Relaxed structures from a DFT study of an O vacancy near the interface of SiO2 on Si(001) under 1.5% biaxial compression

They can include metastable forms and reference structures, such as a clean host or a free molecule. Learned potentials proposed many of the starting structures, and made any amorphous part.

A periodic cell (H6O68Si133, charge +2), relaxed in r2SCAN:
207
Lattice="10.7253 0 0 0 10.7253 0 0.5164 0.1638 30.357" pbc="T T T"
O 2.776 8.069 0.141
O 8.202 2.661 0.235
Si 4.369 4.025 0.578
Si 1.625 6.982 0.564
Si 3.898 9.184 0.586
Si 1.272 1.286 0.68
Si 7.329 7.243 0.75
Si 8.997 8.953 0.737
Si 7.151 1.511 0.75
Si 9.318 3.732 0.786
Si 2.788 5.309 1.835
Si 2.806 0.051 1.959
Si 8.211 5.435 1.982
Si 0.098 8.085 1.982
Si 5.498 8.084 1.956
Si 5.602 2.719 2.067
Si 8.192 10.672 2.131
Si 0.059 2.588 2.18
Si 4.172 1.366 3.348
Si 1.481 4.032 3.336
Si 4.154 6.654 3.261
Si 1.454 9.434 3.343
Si 6.891 4.097 3.41
Si 9.578 6.693 3.401
Si 6.741 9.415 3.437
Si 9.496 1.262 3.533
Si 2.822 2.702 4.743
Si 2.819 8.031 4.68
Si 8.164 8.045 4.749
Si 5.455 0.045 4.817
Si 8.174 2.703 4.819
Si 0.175 5.355 4.785
Si 5.481 5.395 4.762
Si 0.159 10.684 4.858
Si 1.488 1.359 6.146
Si 4.155 4.043 6.129
Si 1.508 6.719 6.123
Si 6.83 6.723 6.141
Si 4.119 9.374 6.118
Si 6.819 1.372 6.173
Si 9.548 4.022 6.157
Si 9.496 9.361 6.167
Si 5.486 2.717 7.546
Si 2.829 5.383 7.544
Si 8.181 5.365 7.519
Si 0.142 8.028 7.528
Si 5.481 8.068 7.53
Si 2.804 10.722 7.53
Si 8.17 10.741 7.55
Si 0.144 2.678 7.559
Si 9.513 1.349 8.935
Si 4.139 1.361 8.878
Si 1.49 4.024 8.908
Si 6.846 4.041 8.91
Si 4.165 6.727 8.928
Si 9.529 6.69 8.889
Si 1.458 9.388 8.901
Si 6.811 9.411 8.911
Si 8.17 8.033 10.25
Si 2.833 2.688 10.306
Si 8.167 2.703 10.329
Si 10.862 5.35 10.289
Si 5.522 5.381 10.311
Si 2.804 8.074 10.315
Si 10.858 10.718 10.312
Si 5.465 10.78 10.287
Si 9.48 9.36 11.632
Si 1.5 1.332 11.664
Si 6.767 1.396 11.687
Si 4.186 4.033 11.674
Si 9.524 4.044 11.694
Si 1.482 6.676 11.657
Si 6.875 6.714 11.68
Si 4.125 9.468 11.671
Si 10.889 2.672 13.026
Si 10.795 7.972 12.997
Si 5.509 8.114 12.972
Si 8.085 10.688 12.969
Si 2.866 5.372 13.059
Si 8.2 5.381 13.127
Si 5.481 2.75 13.165
Si 2.812 10.777 13.15
Si 9.441 1.308 14.24
Si 1.413 9.28 14.321
Si 1.536 3.989 14.396
Si 4.229 6.8 14.36
Si 6.786 9.394 14.433
Si 9.54 6.71 14.536
Si 4.139 1.432 14.587
Si 6.842 4.112 14.558
Si 10.725 10.611 15.579
Si 8.247 2.635 15.744
Si 2.778 8.013 15.733
Si 10.983 5.322 15.803
Si 8.154 8.107 15.848
Si 5.646 5.707 15.881
Si 5.492 10.741 15.872
Si 3.003 3.001 15.994
O 1.081 0.921 16.247
Si 9.952 3.618 16.994
Si 3.975 4.771 17.122
Si 1.954 6.303 17.122
Si 3.91 9.508 17.094
Si 9.304 9.636 17.146
Si 7.126 1.144 17.159
Si 0.812 1.982 17.449
O 2.328 2.583 17.485
Si 6.82 7.061 17.463
O 8.222 10.757 17.714
H 2.972 10.441 17.776
O 6.454 2.046 18.339
H 9.536 3.971 18.359
O 4.76 4.157 18.435
O 10.017 8.803 18.363
O 1.24 6.925 18.469
Si 5.268 8.43 18.613
O 10.986 1.157 18.72
Si 6.07 3.443 19.078
O 7.375 4.418 19.066
O 9.479 6.291 19.096
Si 10.594 7.478 19.135
Si 7.894 5.947 19.325
O 5.888 9.687 19.48
O 4.621 7.387 19.71
Si 10.708 1.193 20.318
O 5.687 3.119 20.591
O 10.962 7.934 20.635
O 9.127 1.117 20.703
O 0.586 2.578 20.844
O 7.663 6.252 20.912
O 0.694 10.587 20.912
O 4.526 0.785 20.976
Si 5.518 10.243 20.971
O 3.139 2.954 21.289
Si 4.441 7.505 21.333
Si 4.597 2.325 21.476
Si 10.791 9.244 21.569
O 1.423 4.886 21.747
O 2.93 7.103 21.709
O 6.881 10.716 21.668
Si 1.649 3.271 21.834
O 4.784 9.031 21.756
O 9.194 9.464 21.777
Si 8.456 0.178 21.856
O 5.424 6.51 22.126
Si 6.936 6.003 22.352
Si 2.246 5.962 22.625
O 6.949 4.447 22.812
O 5.136 2.469 22.996
O 0.797 9.035 22.98
O 8.7 0.821 23.312
O 1.367 2.662 23.302
O 3.407 5.125 23.383
O 7.592 6.865 23.557
Si 6.163 3.43 23.807
O 1.345 6.618 23.787
H 1.848 3.005 24.061
Si 0.657 8.012 24.214
O 9.848 7.709 24.518
O 7.176 2.498 24.643
Si 8.011 1.121 24.735
O 5.336 4.306 24.894
Si 3.884 5 24.912
Si 8.436 7.091 24.917
O 7.05 10.605 25.174
O 1.332 8.658 25.51
O 2.76 4.044 25.594
O 3.965 6.441 25.625
O 8.611 5.677 25.711
O 9.201 1.317 25.812
O 7.761 8.152 25.939
O 5.268 8.736 26.03
Si 6.749 9.383 26.191
H 2.829 10.542 26.287
O 0.741 2.606 26.455
Si 4.407 7.543 26.72
Si 2.088 9.363 26.741
Si 9.974 2.167 26.929
Si 2.026 3.464 26.902
Si 8.827 5.117 27.21
O 9.165 3.533 27.254
O 3.103 8.247 27.367
O 3.06 2.495 27.679
O 5.184 4.096 27.712
O 6.882 9.974 27.71
O 1.654 4.698 27.878
O 10.047 5.949 27.918
O 5.26 6.769 27.871
O 1.014 9.816 27.867
O 5.37 1.405 28.009
O 7.487 5.345 28.079
O 10.127 1.201 28.231
Si 4.52 2.739 28.306
Si 5.915 5.388 28.384
Si 6.108 0.18 28.768
Si 0.576 5.449 28.807
Si 10.81 10.618 28.896
O 9.715 9.592 29.53
O 1.34 6.645 29.588
O 5.027 10.011 29.589
H 7.567 7.17 29.676
O 7.136 0.848 29.821
O 4.403 2.999 29.912
O 10.734 4.394 29.894
O 5.699 5.274 30.007
H 2.294 2.423 30.069
O 0.924 0.337 30.213

A periodic cell (H6O68Si133), relaxed in r2SCAN:
207
Lattice="10.7253 0 0 0 10.7253 0 0.5164 0.1638 30.357" pbc="T T T"
O 2.768 8.072 0.132
O 8.18 2.674 0.225
Si 4.361 4.035 0.612
Si 1.62 6.987 0.595
Si 3.883 9.187 0.609
Si 1.273 1.306 0.716
Si 7.139 1.524 0.78
Si 9.295 3.737 0.807
Si 7.328 7.265 0.777
Si 9 8.967 0.775
Si 2.773 5.313 1.837
Si 2.799 0.055 1.97
Si 8.205 5.445 1.987
Si 0.099 8.088 1.992
Si 5.484 8.095 1.963
Si 5.597 2.73 2.078
Si 8.177 10.686 2.138
Si 10.75 2.589 2.192
Si 1.464 4.032 3.347
Si 4.144 6.656 3.279
Si 4.162 1.377 3.366
Si 6.887 4.108 3.432
Si 9.57 6.7 3.416
Si 1.445 9.441 3.369
Si 6.727 9.426 3.451
Si 9.48 1.261 3.565
Si 2.808 2.71 4.742
Si 2.809 8.036 4.675
Si 8.152 8.054 4.743
Si 5.443 0.051 4.822
Si 8.163 2.709 4.821
Si 0.163 5.36 4.786
Si 5.47 5.397 4.763
Si 0.15 10.693 4.864
Si 4.141 4.048 6.141
Si 1.498 6.727 6.131
Si 6.82 6.731 6.147
Si 4.105 9.378 6.128
Si 1.48 1.368 6.16
Si 6.806 1.383 6.185
Si 9.536 4.027 6.169
Si 9.483 9.365 6.176
Si 5.471 2.722 7.539
Si 2.817 5.391 7.536
Si 8.168 5.373 7.51
Si 10.851 8.034 7.516
Si 5.472 8.074 7.52
Si 2.792 10.729 7.522
Si 8.16 10.748 7.539
Si 0.135 2.687 7.552
Si 4.128 1.365 8.882
Si 9.502 1.356 8.935
Si 1.477 4.033 8.911
Si 6.833 4.048 8.91
Si 4.155 6.735 8.929
Si 9.518 6.696 8.89
Si 1.443 9.393 8.899
Si 6.8 9.419 8.911
Si 8.158 8.041 10.232
Si 5.455 0.062 10.271
Si 2.82 2.694 10.289
Si 8.155 2.709 10.309
Si 5.509 5.387 10.295
Si 10.848 5.357 10.275
Si 2.792 8.083 10.296
Si 10.846 10.725 10.295
Si 1.47 6.685 11.648
Si 9.468 9.367 11.623
Si 1.487 1.338 11.658
Si 6.761 1.399 11.68
Si 4.173 4.039 11.667
Si 9.512 4.049 11.685
Si 6.863 6.722 11.67
Si 4.115 9.475 11.663
Si 5.498 8.122 12.946
Si 10.876 2.68 12.999
Si 2.855 5.382 13.037
Si 10.783 7.98 12.974
Si 8.078 10.696 12.953
Si 5.469 2.753 13.14
Si 8.187 5.388 13.102
Si 2.801 10.783 13.129
Si 9.437 1.313 14.231
Si 4.221 6.811 14.345
Si 1.398 9.287 14.308
Si 1.523 3.996 14.378
Si 6.773 9.4 14.415
Si 6.831 4.115 14.538
Si 9.526 6.718 14.515
Si 4.13 1.437 14.574
Si 10.715 10.617 15.561
Si 8.229 2.643 15.717
Si 2.766 8.021 15.709
Si 10.968 5.332 15.772
Si 8.139 8.11 15.822
Si 5.636 5.707 15.854
Si 5.481 10.746 15.854
Si 2.988 3.004 15.963
O 1.076 0.898 16.272
Si 9.939 3.624 16.962
Si 7.118 1.149 17.133
Si 3.965 4.771 17.087
Si 1.94 6.308 17.089
Si 3.9 9.508 17.082
Si 9.286 9.638 17.113
Si 0.801 1.998 17.43
Si 6.806 7.065 17.442
O 2.316 2.598 17.47
O 8.213 10.764 17.701
H 2.974 10.438 17.782
O 6.452 2.045 18.333
H 9.525 3.979 18.329
O 9.996 8.81 18.348
O 4.746 4.157 18.413
O 1.226 6.928 18.448
Si 5.259 8.428 18.592
O 10.981 1.207 18.733
Si 6.057 3.447 19.052
O 7.362 4.421 19.068
O 9.466 6.295 19.095
Si 10.58 7.483 19.104
Si 7.876 5.957 19.303
O 5.88 9.681 19.478
O 4.621 7.389 19.713
Si 10.691 1.208 20.319
O 5.665 3.129 20.572
O 10.952 7.938 20.611
O 9.108 1.125 20.706
O 0.558 2.578 20.9
O 7.648 6.259 20.901
O 0.672 10.594 20.902
O 4.515 0.79 20.968
Si 5.504 10.245 20.957
O 3.122 2.954 21.294
Si 4.438 7.513 21.329
Si 4.587 2.332 21.46
Si 10.772 9.243 21.544
O 2.929 7.103 21.714
O 6.863 10.719 21.667
Si 8.439 0.175 21.849
O 1.415 4.889 21.768
O 4.764 9.044 21.754
O 9.175 9.461 21.758
Si 1.641 3.274 21.86
O 5.423 6.535 22.143
Si 6.937 6.017 22.344
Si 2.243 5.97 22.636
O 6.939 4.46 22.806
O 5.13 2.478 22.981
O 0.776 9.035 22.957
O 8.689 0.803 23.312
O 1.383 2.678 23.337
O 3.4 5.132 23.396
O 7.612 6.868 23.55
Si 6.155 3.436 23.797
O 1.339 6.633 23.79
H 1.855 3.041 24.094
Si 0.655 8.033 24.209
O 9.849 7.733 24.54
O 7.173 2.501 24.622
Si 8.007 1.124 24.735
O 5.328 4.302 24.891
Si 3.88 5.005 24.925
Si 8.435 7.103 24.924
O 7.041 10.617 25.186
O 1.355 8.701 25.477
O 2.753 4.056 25.609
O 3.973 6.45 25.624
O 8.613 5.693 25.717
O 9.205 1.337 25.796
O 7.744 8.165 25.933
O 5.256 8.748 26.044
Si 6.737 9.397 26.212
H 2.839 10.556 26.326
O 0.738 2.619 26.465
Si 4.399 7.549 26.734
Si 2.079 9.377 26.749
Si 9.969 2.176 26.935
Si 2.022 3.477 26.927
O 9.152 3.541 27.239
Si 8.823 5.128 27.222
O 3.081 8.241 27.36
O 3.06 2.506 27.689
O 5.179 4.103 27.714
O 6.873 9.987 27.722
O 0.975 9.815 27.842
O 1.645 4.713 27.89
O 10.047 5.952 27.922
O 5.252 6.772 27.875
O 5.361 1.407 28.011
O 7.475 5.357 28.071
O 10.11 1.199 28.22
Si 4.521 2.746 28.327
Si 5.907 5.391 28.405
Si 6.095 0.189 28.797
Si 0.567 5.454 28.838
Si 10.808 10.629 28.908
O 1.327 6.651 29.607
O 9.724 9.613 29.557
O 5.011 10.012 29.595
H 7.571 7.196 29.698
O 7.122 0.862 29.835
O 4.415 3.008 29.922
O 10.712 4.385 29.895
O 5.692 5.278 30.016
H 2.307 2.474 30.141
O 0.973 0.374 30.167

A periodic cell (H6O68Si133), relaxed in r2SCAN:
207
Lattice="10.7253 0 0 0 10.7253 0 0.5164 0.1638 30.357" pbc="T T T"
O 2.785 8.082 0.142
O 8.2 2.681 0.23
Si 4.381 4.03 0.613
Si 1.64 6.993 0.602
Si 3.893 9.199 0.63
Si 1.289 1.321 0.716
Si 7.163 1.528 0.784
Si 9.312 3.747 0.814
Si 7.347 7.279 0.783
Si 9.025 8.974 0.784
Si 2.799 5.32 1.839
Si 2.814 0.073 1.98
Si 8.226 5.459 1.988
Si 0.124 8.1 2
Si 5.507 8.111 1.974
Si 5.623 2.736 2.08
Si 8.207 10.698 2.145
Si 0.048 2.605 2.198
Si 4.17 6.667 3.283
Si 4.19 1.391 3.371
Si 1.491 4.048 3.353
Si 6.913 4.119 3.43
Si 9.592 6.714 3.417
Si 1.468 9.456 3.377
Si 6.755 9.442 3.459
Si 9.509 1.274 3.573
Si 2.846 2.732 4.746
Si 2.839 8.054 4.678
Si 8.184 8.072 4.749
Si 5.475 0.071 4.828
Si 8.192 2.728 4.822
Si 0.19 5.384 4.787
Si 5.505 5.411 4.761
Si 0.185 10.714 4.873
Si 4.183 4.071 6.148
Si 6.852 6.745 6.145
Si 1.521 6.754 6.134
Si 4.137 9.398 6.13
Si 1.527 1.389 6.162
Si 6.84 1.405 6.191
Si 9.566 4.049 6.166
Si 9.521 9.383 6.18
Si 8.209 0.05 7.537
Si 0.188 2.723 7.536
Si 2.857 5.43 7.526
Si 8.201 5.393 7.512
Si 0.164 8.066 7.536
Si 5.51 8.094 7.514
Si 2.833 10.749 7.534
Si 5.506 2.74 7.552
Si 4.172 1.376 8.903
Si 9.574 1.387 8.912
Si 1.536 4.065 8.897
Si 6.867 4.073 8.918
Si 9.553 6.715 8.893
Si 4.169 6.788 8.93
Si 1.482 9.433 8.928
Si 6.848 9.436 8.892
Si 8.197 8.07 10.228
Si 0.176 0.062 10.322
Si 5.522 0.063 10.273
Si 2.846 2.711 10.291
Si 8.241 2.734 10.277
Si 0.203 5.402 10.259
Si 5.5 5.413 10.27
Si 2.841 8.15 10.34
Si 6.882 1.389 11.629
Si 9.626 4.058 11.639
Si 6.84 6.761 11.616
Si 9.516 9.41 11.608
Si 1.545 1.39 11.731
Si 4.189 4.051 11.661
Si 1.512 6.738 11.671
Si 4.175 9.55 11.731
Si 8.247 5.424 12.912
Si 5.599 2.762 13.013
Si 5.509 8.124 12.993
Si 10.86 8.105 12.989
Si 8.143 10.695 12.987
Si 10.914 2.717 13.084
Si 2.848 5.375 13.051
Si 2.933 0.211 13.239
Si 9.508 1.286 14.301
Si 6.978 4.115 14.334
Si 9.388 6.85 14.322
Si 4.231 6.747 14.354
Si 1.532 9.386 14.356
Si 6.774 9.434 14.448
Si 1.473 4.122 14.488
Si 4.401 1.65 14.681
Si 10.677 5.48 15.603
Si 8.128 2.566 15.681
Si 5.654 5.473 15.697
Si 2.786 7.962 15.726
Si 10.882 10.689 15.671
Si 8.068 8.049 15.806
Si 5.513 10.75 15.945
Si 4.513 3.541 16.337
O 1.109 1.053 16.489
Si 2.397 4.135 16.738
Si 9.745 3.723 16.815
Si 1.598 6.341 16.966
Si 9.396 9.495 17.05
Si 3.912 9.451 17.109
Si 7.232 1.006 17.265
Si 6.735 6.866 17.396
Si 0.572 2.179 17.54
O 8.345 10.603 17.636
O 5.29 3.247 17.749
H 2.963 10.353 17.82
O 1.847 3.115 17.936
H 9.353 4.153 18.157
O 10.021 8.704 18.338
O 1.162 6.824 18.476
Si 5.257 8.301 18.587
O 6.983 1.698 18.736
O 10.665 1.352 18.776
Si 6.273 3.127 19.015
Si 10.537 7.397 19.149
O 7.377 4.303 19.169
O 9.403 6.237 19.163
Si 7.82 5.866 19.317
O 5.94 9.515 19.495
O 4.582 7.278 19.697
Si 10.504 1.198 20.368
O 5.396 3.174 20.354
O 10.929 7.873 20.639
O 4.544 0.745 20.807
O 8.95 1.062 20.816
O 0.539 10.556 20.816
O 7.529 6.269 20.879
Si 5.465 10.153 20.921
O 0.391 2.515 21.035
Si 4.494 2.274 21.343
O 2.982 2.788 21.314
Si 4.345 7.458 21.3
Si 10.715 9.204 21.524
O 2.843 7.012 21.658
O 4.588 9.016 21.673
O 1.339 4.807 21.809
O 9.112 9.353 21.752
O 6.766 10.557 21.773
Si 1.538 3.189 21.926
Si 8.344 10.767 21.922
O 5.347 6.558 22.185
Si 6.856 6.012 22.334
Si 2.172 5.916 22.63
O 6.863 4.438 22.731
O 5.13 2.423 22.828
O 0.75 9.051 22.932
O 8.658 0.619 23.39
O 1.331 2.636 23.428
O 3.344 5.098 23.388
O 7.557 6.821 23.554
Si 6.109 3.376 23.701
O 1.297 6.633 23.775
H 1.825 3.027 24.156
Si 0.612 8.039 24.179
O 7.151 2.458 24.511
O 9.797 7.743 24.475
Si 7.965 1.089 24.761
O 5.272 4.194 24.824
Si 3.859 4.96 24.903
Si 8.404 7.096 24.905
O 6.965 10.637 25.268
O 1.286 8.7 25.465
O 2.726 4.041 25.616
O 4.012 6.399 25.605
O 8.627 5.702 25.717
O 9.155 1.367 25.816
O 7.718 8.162 25.916
O 5.226 8.728 26.076
Si 6.705 9.376 26.248
H 2.851 10.499 26.292
O 0.727 2.609 26.501
Si 4.373 7.508 26.73
Si 2.055 9.349 26.726
Si 2.018 3.465 26.946
Si 9.946 2.183 26.953
Si 8.832 5.147 27.226
O 9.146 3.558 27.26
O 3.024 8.175 27.32
O 3.076 2.502 27.692
O 5.21 4.089 27.708
O 0.984 9.832 27.834
O 6.867 9.937 27.767
O 1.659 4.709 27.906
O 10.063 5.963 27.924
O 5.215 6.753 27.892
O 5.385 1.399 28.011
O 7.48 5.398 28.063
O 10.085 1.193 28.229
Si 4.542 2.738 28.324
Si 5.913 5.388 28.406
Si 6.106 0.183 28.815
Si 0.58 5.462 28.845
Si 10.817 10.637 28.908
O 1.343 6.658 29.616
O 9.75 9.61 29.565
O 5.006 10.036 29.618
H 7.586 7.212 29.705
O 7.141 0.861 29.843
O 4.437 3.005 29.92
O 10.724 4.395 29.9
O 5.716 5.269 30.017
H 2.326 2.492 30.146
O 0.988 0.397 30.158

A periodic cell (H6O68Si133, charge +1, net moment 1 μB), relaxed in r2SCAN:
207
Lattice="10.7253 0 0 0 10.7253 0 0.5164 0.1638 30.357" pbc="T T T"
O 2.784 8.064 0.134
O 8.204 2.66 0.228
Si 4.376 4.022 0.592
Si 1.634 6.978 0.577
Si 3.903 9.178 0.595
Si 1.284 1.29 0.696
Si 7.158 1.51 0.762
Si 9.319 3.727 0.794
Si 7.341 7.247 0.761
Si 9.01 8.953 0.753
Si 2.792 5.304 1.834
Si 2.815 0.046 1.962
Si 8.22 5.433 1.982
Si 0.11 8.079 1.985
Si 5.503 8.082 1.957
Si 5.611 2.717 2.07
Si 8.196 10.671 2.132
Si 0.055 2.582 2.184
Si 1.484 4.025 3.339
Si 4.16 6.648 3.267
Si 4.179 1.364 3.354
Si 6.901 4.095 3.418
Si 9.586 6.69 3.406
Si 1.461 9.431 3.353
Si 6.745 9.413 3.441
Si 9.499 1.255 3.546
Si 2.826 2.699 4.74
Si 2.826 8.026 4.676
Si 8.169 8.042 4.744
Si 5.46 0.041 4.817
Si 8.18 2.699 4.819
Si 0.181 5.35 4.783
Si 5.487 5.389 4.76
Si 0.166 10.681 4.858
Si 4.16 4.038 6.132
Si 1.514 6.715 6.125
Si 6.836 6.719 6.141
Si 4.123 9.369 6.12
Si 1.496 1.356 6.15
Si 6.824 1.37 6.177
Si 9.554 4.017 6.161
Si 9.501 9.356 6.169
Si 5.489 2.712 7.541
Si 2.834 5.38 7.538
Si 8.186 5.362 7.513
Si 0.145 8.024 7.52
Si 5.487 8.063 7.523
Si 2.809 10.718 7.524
Si 8.176 10.737 7.543
Si 0.151 2.675 7.553
Si 9.519 1.345 8.933
Si 4.145 1.356 8.878
Si 1.494 4.021 8.908
Si 6.851 4.037 8.908
Si 4.171 6.724 8.927
Si 9.535 6.686 8.888
Si 1.462 9.383 8.898
Si 6.816 9.407 8.909
Si 8.175 8.029 10.239
Si 2.838 2.683 10.296
Si 8.172 2.698 10.317
Si 10.866 5.346 10.28
Si 5.527 5.376 10.301
Si 2.809 8.071 10.303
Si 10.863 10.714 10.301
Si 5.471 10.776 10.277
Si 9.486 9.356 11.625
Si 1.504 1.327 11.659
Si 6.776 1.389 11.681
Si 4.191 4.028 11.669
Si 9.529 4.039 11.688
Si 1.487 6.673 11.65
Si 6.88 6.71 11.673
Si 4.131 9.464 11.665
Si 10.893 2.668 13.009
Si 2.872 5.37 13.045
Si 10.8 7.968 12.983
Si 5.515 8.111 12.955
Si 8.093 10.684 12.958
Si 5.486 2.743 13.149
Si 8.204 5.377 13.112
Si 2.817 10.772 13.137
Si 9.451 1.302 14.233
Si 4.238 6.798 14.35
Si 1.417 9.274 14.313
Si 1.541 3.984 14.384
Si 6.791 9.389 14.421
Si 6.848 4.105 14.545
Si 9.544 6.706 14.523
Si 4.147 1.426 14.578
Si 10.732 10.606 15.566
Si 8.249 2.631 15.726
Si 2.784 8.008 15.717
Si 10.986 5.319 15.783
Si 8.158 8.101 15.831
Si 5.654 5.699 15.864
Si 5.498 10.735 15.859
Si 3.007 2.994 15.974
O 1.091 0.901 16.256
Si 9.957 3.612 16.974
Si 7.134 1.139 17.142
Si 3.982 4.762 17.1
Si 1.958 6.297 17.101
Si 3.917 9.499 17.085
Si 9.307 9.629 17.125
Si 0.819 1.982 17.436
Si 6.825 7.056 17.45
O 2.334 2.583 17.473
O 8.23 10.753 17.704
H 2.984 10.432 17.774
O 6.466 2.038 18.333
H 9.541 3.966 18.339
O 4.764 4.148 18.42
O 10.018 8.798 18.352
O 1.246 6.918 18.454
Si 5.275 8.421 18.598
O 10.997 1.174 18.724
Si 6.075 3.437 19.061
O 7.379 4.412 19.066
O 9.485 6.284 19.092
Si 10.599 7.472 19.115
Si 7.897 5.945 19.311
O 5.896 9.675 19.476
O 4.632 7.38 19.707
Si 10.712 1.192 20.315
O 5.687 3.115 20.577
O 10.97 7.928 20.618
O 9.13 1.112 20.7
O 0.583 2.57 20.871
O 7.67 6.248 20.904
O 0.695 10.582 20.904
O 4.532 0.778 20.969
Si 5.524 10.235 20.961
O 3.142 2.944 21.291
Si 4.452 7.5 21.326
Si 4.604 2.319 21.464
Si 10.794 9.234 21.552
O 2.942 7.093 21.708
O 6.884 10.709 21.665
Si 8.46 0.167 21.849
Si 1.657 3.263 21.845
O 1.43 4.878 21.757
O 4.788 9.027 21.752
O 9.196 9.453 21.762
O 5.435 6.511 22.127
Si 6.948 6.001 22.344
Si 2.258 5.957 22.628
O 6.957 4.444 22.804
O 5.147 2.463 22.985
O 0.797 9.026 22.965
O 8.708 0.801 23.309
O 1.387 2.66 23.318
O 3.417 5.119 23.386
O 7.609 6.857 23.552
Si 6.173 3.423 23.797
O 1.359 6.618 23.788
H 1.865 3.012 24.075
Si 0.668 8.013 24.209
O 9.86 7.706 24.523
O 7.189 2.491 24.628
Si 8.023 1.114 24.731
O 5.346 4.293 24.889
Si 3.896 4.994 24.914
Si 8.446 7.087 24.917
O 7.058 10.604 25.178
O 1.348 8.672 25.494
O 2.77 4.043 25.599
O 3.986 6.437 25.62
O 8.62 5.676 25.713
O 9.217 1.318 25.801
O 7.768 8.152 25.933
O 5.276 8.734 26.035
Si 6.757 9.383 26.199
H 2.847 10.538 26.302
O 0.752 2.607 26.457
Si 4.417 7.537 26.723
Si 2.096 9.36 26.742
Si 9.984 2.164 26.929
Si 2.037 3.464 26.911
O 9.169 3.528 27.244
Si 8.837 5.113 27.213
O 3.104 8.232 27.358
O 3.072 2.493 27.682
O 5.194 4.091 27.711
O 6.891 9.973 27.714
O 1.663 4.699 27.882
O 10.059 5.942 27.916
O 5.269 6.762 27.87
O 1.012 9.807 27.857
O 5.378 1.398 28.008
O 7.494 5.342 28.075
O 10.133 1.192 28.223
Si 4.533 2.734 28.314
Si 5.924 5.381 28.392
Si 6.114 0.177 28.78
Si 0.584 5.444 28.82
Si 10.822 10.616 28.9
O 9.732 9.594 29.541
O 1.345 6.641 29.595
O 5.032 10.003 29.59
H 7.581 7.175 29.685
O 7.141 0.848 29.826
O 4.421 2.996 29.915
O 10.736 4.383 29.892
O 5.707 5.268 30.01
H 2.31 2.441 30.101
O 0.957 0.348 30.192
